Relaxed structures from a DFT study of the aqueous cleavage of the Si-O bond of Si(OH)-O at a bridgehead of the cage Si(OSiH2O)3SiH (a cluster model of SiO2) by acid hydrolysis with H3O⁺; 3 further explicit waters

They can include metastable forms and fragments. Learned potentials proposed many of the starting structures.

The reactants' complex (17 H, 11 O and 5 Si atoms, charge +1, singlet), relaxed in B3LYP-D4 in a continuum of water:
33
pbc="F F F"
O 1.89 -0.158 1.138
Si 0.784 -0.649 0.086
O 1.219 -2.103 -0.483
Si 0.816 -3.552 -1.147
O -0.429 -3.3 -2.194
Si -1.503 -2.126 -2.573
O -0.69 -0.843 -3.176
Si 0.488 0.25 -2.837
O 0.612 0.38 -1.186
O -2.265 -1.665 -1.206
Si -2.266 -0.985 0.283
O -0.698 -0.772 0.782
O -0.855 2.721 -0.234
O 2.509 2.411 1.716
O -0.043 2.784 2.187
O -0.777 0.601 3.308
H 2.107 0.792 1.314
H 0.374 -4.472 -0.084
H 1.978 -4.061 -1.894
H -2.464 -2.618 -3.555
H 1.769 -0.231 -3.387
H 0.093 1.569 -3.352
H -2.921 0.334 0.212
H -2.921 -1.894 1.238
H -0.431 2.762 1.232
H -0.36 1.984 -0.642
H -1.791 2.482 -0.327
H 3.142 2.509 2.446
H 2.863 2.948 0.987
H 0.957 2.722 2.07
H -0.669 -0.057 2.593
H -0.18 0.315 4.017
H -0.337 1.921 2.667

The products' complex (17 H, 11 O and 5 Si atoms, charge +1, singlet), relaxed in B3LYP-D4 in a continuum of water:
33
pbc="F F F"
O -0.958 -0.51 3.762
Si -0.392 -0.46 2.239
O -1.697 -0.648 1.292
Si -2.338 -0.763 -0.211
O -1.124 -1.032 -1.304
Si 0.157 -2.035 -1.557
O 0.291 -3.045 -0.283
Si 0.845 -3.136 1.264
O 0.684 -1.643 1.939
O 1.489 -1.116 -1.684
Si 2.675 -0.208 -1.001
O 2.034 1.104 -0.23
O -1.108 2.991 0.967
O 0.395 0.928 1.885
O -1 1.366 -2.922
O 0.29 2.758 -1.24
H -0.352 -0.38 4.506
H -3.279 -1.896 -0.225
H -2.968 0.516 -0.581
H -0.046 -2.798 -2.786
H 2.277 -3.478 1.269
H 0.017 -4.121 1.983
H 3.526 0.319 -2.081
H 3.404 -1.047 -0.029
H -1.083 3.861 1.4
H -0.244 2.214 -1.946
H -2.05 2.765 0.886
H -1.057 0.479 -2.514
H -0.153 1.729 1.679
H -0.504 1.241 -3.747
H 1.533 0.985 0.623
H 1.036 2.154 -0.916
H -0.304 2.906 -0.436

An intermediate (17 H, 11 O and 5 Si atoms, charge +1, singlet), relaxed in B3LYP-D4 in a continuum of water:
33
pbc="F F F"
O -1.143 1.05 -1.754
Si -0.072 0.183 -0.784
O 0.068 -1.072 -1.949
Si -0.111 -2.682 -2.046
O 0.933 -3.425 -0.996
Si 1.906 -3.013 0.249
O 0.985 -2.514 1.506
Si -0.334 -1.568 1.79
O -0.704 -0.758 0.423
O 2.882 -1.788 -0.213
Si 2.935 -0.33 -0.975
O 1.549 0.497 -0.698
O -2.715 2.32 1.379
O -0.227 1.726 0.369
O -2.941 2.69 -1.154
O 1.614 1.939 2.244
H -1.377 0.575 -2.567
H -1.481 -3.104 -1.681
H 0.235 -3.122 -3.412
H 2.714 -4.159 0.66
H -1.483 -2.424 2.142
H 0.009 -0.635 2.883
H 4.042 0.447 -0.388
H 3.134 -0.555 -2.421
H -2.97 2.639 -0.133
H -3.271 1.613 1.747
H -2.789 3.069 1.994
H -1.092 1.887 0.817
H 0.488 1.79 1.073
H -2.692 3.6 -1.404
H -2.168 2.041 -1.44
H 2.513 1.897 1.88
H 1.563 1.189 2.858

An intermediate (17 H, 11 O and 5 Si atoms, charge +1, singlet), relaxed in B3LYP-D4 in a continuum of water:
33
pbc="F F F"
O -1.66 -1.915 -0.286
Si -0.718 -0.596 -0.037
O -0.098 0.232 -1.314
Si 0.383 1.698 -1.874
O 1.813 2.042 -1.127
Si 2.813 1.213 -0.131
O 2.149 1.133 1.356
Si 1.118 0.289 2.32
O -0.192 -0.164 1.45
O 2.971 -0.312 -0.708
Si 2.162 -1.658 -1.166
O 0.779 -1.801 -0.215
O 0.721 -3.716 1.432
O -1.803 2.729 1.415
O -3.663 0.975 -1.897
O -2.165 0.497 0.157
H -2.613 -1.791 -0.159
H 0.6 1.584 -3.325
H -0.596 2.744 -1.527
H 4.115 1.871 -0.072
H 0.672 1.179 3.404
H 1.81 -0.912 2.83
H 1.772 -1.561 -2.579
H 2.976 -2.845 -0.86
H 0.857 -3.387 2.336
H -0.151 -4.145 1.446
H 0.745 -2.593 0.46
H -0.987 3.168 1.124
H -1.692 2.607 2.371
H -4.205 0.209 -2.147
H -3.139 1.179 -2.689
H -2.021 1.367 0.664
H -2.754 0.68 -0.651
